Relaxed crystal structures

NbAl2C3 (R-3m), relaxed in r2SCAN+rVV10:
{"group": "R-3m", "cell": {"a": 3.167, "c": 48.801}, "sites": [["Nb", "6c", 0, 0, 0.1919], ["Al", "6c", 0, 0, 0.2902], ["Al", "6c", 0, 0, 0.426], ["C", "3a", 0, 0, 0], ["C", "3b", 0, 0, 0.5], ["C", "6c", 0, 0, 0.0268], ["C", "6c", 0, 0, 0.1126]]}

NbAl2C3 (R-3m), relaxed in r2SCAN+rVV10:
{"group": "R-3m", "cell": {"a": 3.255, "c": 44.361}, "sites": [["Nb", "6c", 0, 0, 0.1219], ["Al", "6c", 0, 0, 0.3125], ["Al", "6c", 0, 0, 0.4051], ["C", "6c", 0, 0, 0.2409], ["C", "6c", 0, 0, 0.3619], ["C", "6c", 0, 0, 0.4849]]}

NbAl2C3 (P-3m1), relaxed in r2SCAN+rVV10:
{"group": "P-3m1", "cell": {"a": 3.303, "c": 21.284}, "sites": [["Nb", "1a", 0, 0, 0], ["C", "2d", "1/3", "2/3", 0.0589], ["Nb", "2d", "2/3", "1/3", 0.1142], ["C", "2c", 0, 0, 0.1874], ["Al", "2d", "1/3", "2/3", 0.2143], ["C", "2d", "1/3", "2/3", 0.3108], ["Al", "2c", 0, 0, 0.301], ["Al", "2d", "1/3", "2/3", 0.4053], ["C", "2c", 0, 0, 0.4373], ["C", "1b", 0, 0, 0.5]]}

NbAl2C3 (P3), relaxed in r2SCAN+rVV10:
{"group": "P3", "cell": {"a": 6.476, "c": 24.797}, "sites": [["C", "3d", 0.1903, 0.238, 0.0001], ["C", "3d", 0.4763, 0.0954, 0.0002], ["C", "3d", 0.8096, 0.762, 0.0001], ["C", "3d", 0.5238, 0.9046, 0], ["C", "1b", "1/3", "2/3", -0.0006], ["C", "1c", "2/3", "1/3", -0.0001], ["Al", "1a", 0, 0, 0.1446], ["Al", "3d", 0.4815, -0.0371, 0.1375], ["Nb", "1c", "2/3", "1/3", 0.2225], ["Nb", "3d", 0.1655, 0.3309, 0.2256], ["C", "3d", 0.3368, 0.1684, 0.2687], ["Nb", "1a", 0, 0, 0.3229], ["Nb", "3d", 0.4991, -0.0018, 0.3199], ["C", "3d", 0.1679, 0.3359, 0.3711], ["Nb", "1b", "1/3", "2/3", 0.4184], ["Nb", "3d", 0.3324, 0.1662, 0.4214], ["C", "1a", 0, 0, 0.4738], ["C", "3d", 0.4992, -0.0016, 0.476], ["Al", "1c", "2/3", "1/3", 0.5116], ["Al", "3d", 0.1679, 0.3358, 0.5121], ["C", "1c", "2/3", "1/3", 0.5893], ["C", "3d", 0.1665, 0.333, 0.5897], ["Al", "1a", 0, 0, 0.6029], ["Al", "3d", 0.5001, 0.0001, 0.6026], ["Al", "1c", "2/3", "1/3", 0.6774], ["Al", "3d", 0.1666, 0.3333, 0.6774], ["C", "1a", 0, 0, 0.6924], ["C", "3d", 0.5, 0, 0.6922], ["Al", "1a", 0, 0, 0.7692], ["Al", "3d", 0.5, 0, 0.7691], ["C", "1c", "2/3", "1/3", 0.8094], ["C", "3d", 0.1666, 0.3334, 0.8096], ["Al", "1b", "1/3", "2/3", 0.8506], ["Al", "3d", 0.3339, 0.1671, 0.8507]]}

Nb4Al8C17 (P-3), no spin, relaxed in r2SCAN+rVV10:
{"group": "P-3", "cell": {"a": 6.496, "c": 18.059}, "sites": [["C", "6g", 0.1907, 0.2383, 0.5], ["C", "6g", 0.4762, 0.0952, 0.5002], ["C", "2d", "1/3", "2/3", 0.4994], ["C", "1a", 0, 0, 0], ["C", "3e", 0.5, 0, 0], ["Nb", "2d", "2/3", "1/3", 0.067], ["Nb", "6g", 0.1667, 0.3334, 0.0669], ["C", "2d", "1/3", "2/3", 0.1442], ["C", "6g", 0.3334, 0.1667, 0.1442], ["Al", "2c", 0, 0, 0.1948], ["Al", "6g", 0.5, -0.0001, 0.195], ["C", "2c", 0, 0, 0.302], ["C", "6g", 0.5002, 0, 0.3023], ["Al", "2d", "1/3", "2/3", 0.3165], ["Al", "6g", 0.3331, 0.1663, 0.3162]]}

NbAl2C3 (P21/c), relaxed in r2SCAN+rVV10:
{"group": "P2_1/a", "cell": {"a": 5.407, "b": 6.264, "c": 8.504, "beta": 103.47}, "sites": [["Nb", "4e", 0.2517, 0.1227, 0.4924], ["Al", "4e", 0.8202, 0.1189, 0.2159], ["Al", "4e", 0.3098, 0.8698, 0.2228], ["C", "4e", 0.5237, 0.1234, 0.323], ["C", "4e", 0.0221, 0.8714, 0.3407], ["C", "4e", 0.8926, 0.057, -0.0013]]}

NbAl4C4 (P-3m1), no spin, relaxed in r2SCAN+rVV10:
{"group": "P-3m1", "cell": {"a": 3.289, "c": 10.835}, "sites": [["Nb", "1a", 0, 0, 0], ["C", "2d", "1/3", "2/3", 0.1237], ["Al", "2d", "2/3", "1/3", 0.2073], ["C", "2d", "2/3", "1/3", 0.3841], ["Al", "2d", "1/3", "2/3", 0.4147]]}

NbAl2C3 (R-3m), relaxed in r2SCAN+rVV10:
{"group": "R-3m", "cell": {"a": 3.282, "c": 86.808}, "sites": [["Nb", "6c", 0, 0, 0.3183], ["Nb", "6c", 0, 0, 0.043], ["Al", "6c", 0, 0, 0.4027], ["Al", "6c", 0, 0, 0.238], ["Al", "6c", 0, 0, 0.4498], ["Al", "6c", 0, 0, 0.1906], ["C", "3a", 0, 0, 0], ["C", "6c", 0, 0, 0.3623], ["C", "6c", 0, 0, 0.2744], ["C", "6c", 0, 0, 0.4248], ["C", "6c", 0, 0, 0.2128], ["C", "6c", 0, 0, 0.4849], ["C", "3b", 0, 0, 0.5]]}

NbAl2C3 (R3m), relaxed in r2SCAN+rVV10:
{"group": "R3m", "cell": {"a": 3.275, "c": 87.401}, "sites": [["Nb", "3a", 0, 0, 0.682], ["Nb", "3a", 0, 0, 0.043], ["Nb", "3a", 0, 0, 0.4064], ["Nb", "3a", 0, 0, 0.7675], ["Al", "3a", 0, 0, 0.127], ["Al", "3a", 0, 0, 0.4861], ["Al", "3a", 0, 0, 0.1739], ["Al", "3a", 0, 0, 0.5331], ["Al", "3a", 0, 0, 0.8893], ["Al", "3a", 0, 0, 0.2486], ["Al", "3a", 0, 0, 0.9361], ["Al", "3a", 0, 0, 0.2956], ["C", "3a", 0, 0, 0.0011], ["C", "3a", 0, 0, 0.3624], ["C", "3a", 0, 0, 0.7247], ["C", "3a", 0, 0, 0.0869], ["C", "3a", 0, 0, 0.45], ["C", "3a", 0, 0, 0.149], ["C", "3a", 0, 0, 0.5112], ["C", "3a", 0, 0, 0.2112], ["C", "3a", 0, 0, 0.9112], ["C", "3a", 0, 0, 0.2735], ["C", "3a", 0, 0, 0.9712], ["C", "3a", 0, 0, 0.9862]]}

NbAl2C3 (R-3m), relaxed in r2SCAN+rVV10:
{"group": "R-3m", "cell": {"a": 3.281, "c": 173.668}, "sites": [["Nb", "6c", 0, 0, 0.3407], ["Nb", "6c", 0, 0, 0.0217], ["Nb", "6c", 0, 0, 0.2968], ["Nb", "6c", 0, 0, 0.3838], ["Al", "6c", 0, 0, 0.0637], ["Al", "6c", 0, 0, 0.2567], ["Al", "6c", 0, 0, 0.0872], ["Al", "6c", 0, 0, 0.233], ["Al", "6c", 0, 0, 0.4576], ["Al", "6c", 0, 0, 0.1374], ["Al", "6c", 0, 0, 0.4812], ["Al", "6c", 0, 0, 0.1609], ["C", "3a", 0, 0, 0], ["C", "6c", 0, 0, 0.3188], ["C", "6c", 0, 0, 0.3623], ["C", "6c", 0, 0, 0.0435], ["C", "6c", 0, 0, 0.2749], ["C", "6c", 0, 0, 0.0747], ["C", "6c", 0, 0, 0.2441], ["C", "6c", 0, 0, 0.1047], ["C", "6c", 0, 0, 0.1123], ["C", "6c", 0, 0, 0.1199], ["C", "6c", 0, 0, 0.4687], ["C", "6c", 0, 0, 0.1499], ["C", "3b", 0, 0, 0.5]]}

NbAl2C3 (P63/mmc), relaxed in r2SCAN+rVV10:
{"group": "P6_3/mmc", "cell": {"a": 3.277, "c": 58.284}, "sites": [["C", "2a", 0, 0, 0], ["C", "4e", 0, 0, 0.0225], ["Al", "4f", "2/3", "1/3", 0.0356], ["C", "4f", "2/3", "1/3", 0.0687], ["Al", "4e", 0, 0, 0.0748], ["Al", "4f", "2/3", "1/3", 0.1063], ["C", "4e", 0, 0, 0.1121], ["Al", "4e", 0, 0, 0.145], ["C", "4f", "2/3", "1/3", 0.1605], ["Nb", "4f", "1/3", "2/3", 0.1843], ["C", "4e", 0, 0, 0.2053], ["Nb", "4f", "2/3", "1/3", 0.2255], ["C", "2c", "1/3", "2/3", 0.25]]}

Al4C7 (R-3m), no spin, relaxed in r2SCAN+rVV10:
{"group": "R-3m", "cell": {"a": 3.392, "c": 38.937}, "sites": [["C", "3a", 0, 0, 0], ["C", "6c", 0, 0, 0.0327], ["C", "6c", 0, 0, 0.0666], ["Al", "6c", 0, 0, 0.2481], ["C", "6c", 0, 0, 0.1985], ["Al", "6c", 0, 0, 0.1435]]}

NbAl2C3 (P-3m1), relaxed in r2SCAN+rVV10:
{"group": "P-3m1", "cell": {"a": 3.281, "c": 86.851}, "sites": [["C", "1a", 0, 0, 0], ["Nb", "2d", "1/3", "2/3", 0.0146], ["C", "2d", "2/3", "1/3", 0.029], ["Nb", "2c", 0, 0, 0.0435], ["C", "2d", "1/3", "2/3", 0.058], ["Nb", "2d", "2/3", "1/3", 0.0726], ["C", "2c", 0, 0, 0.0871], ["Nb", "2d", "1/3", "2/3", 0.1013], ["C", "2d", "2/3", "1/3", 0.1159], ["Nb", "2c", 0, 0, 0.131], ["C", "2d", "1/3", "2/3", 0.145], ["Nb", "2d", "2/3", "1/3", 0.1589], ["C", "2c", 0, 0, 0.1749], ["Al", "2d", "1/3", "2/3", 0.1853], ["C", "2d", "1/3", "2/3", 0.2074], ["Al", "2c", 0, 0, 0.2112], ["Al", "2d", "1/3", "2/3", 0.2324], ["C", "2c", 0, 0, 0.2365], ["Al", "2c", 0, 0, 0.2586], ["C", "2d", "1/3", "2/3", 0.2674], ["C", "2d", "1/3", "2/3", 0.2825], ["C", "2d", "1/3", "2/3", 0.2977], ["Al", "2d", "2/3", "1/3", 0.3064], ["C", "2d", "2/3", "1/3", 0.3286], ["Al", "2d", "1/3", "2/3", 0.3327], ["Al", "2d", "2/3", "1/3", 0.3537], ["C", "2d", "1/3", "2/3", 0.3578], ["Al", "2d", "1/3", "2/3", 0.3798], ["C", "2d", "2/3", "1/3", 0.3913], ["Al", "2c", 0, 0, 0.4028], ["C", "2c", 0, 0, 0.4248], ["Al", "2d", "2/3", "1/3", 0.4288], ["Al", "2c", 0, 0, 0.4498], ["C", "2d", "2/3", "1/3", 0.4539], ["Al", "2d", "2/3", "1/3", 0.4761], ["C", "2c", 0, 0, 0.4849], ["C", "1b", 0, 0, 0.5]]}

NbAl2C3 (R3m), relaxed in r2SCAN+rVV10:
{"group": "R3m", "cell": {"a": 3.182, "c": 49.07}, "sites": [["Nb", "3a", 0, 0, 0.6892], ["Nb", "3a", 0, 0, 0.077], ["Al", "3a", 0, 0, 0.4583], ["Al", "3a", 0, 0, 0.8473], ["Al", "3a", 0, 0, 0.5721], ["Al", "3a", 0, 0, 0.9608], ["C", "3a", 0, 0, 0.0025], ["C", "3a", 0, 0, 0.3853], ["C", "3a", 0, 0, 0.7714], ["C", "3a", 0, 0, 0.4972], ["C", "3a", 0, 0, 0.8875], ["C", "3a", 0, 0, 0.6122]]}
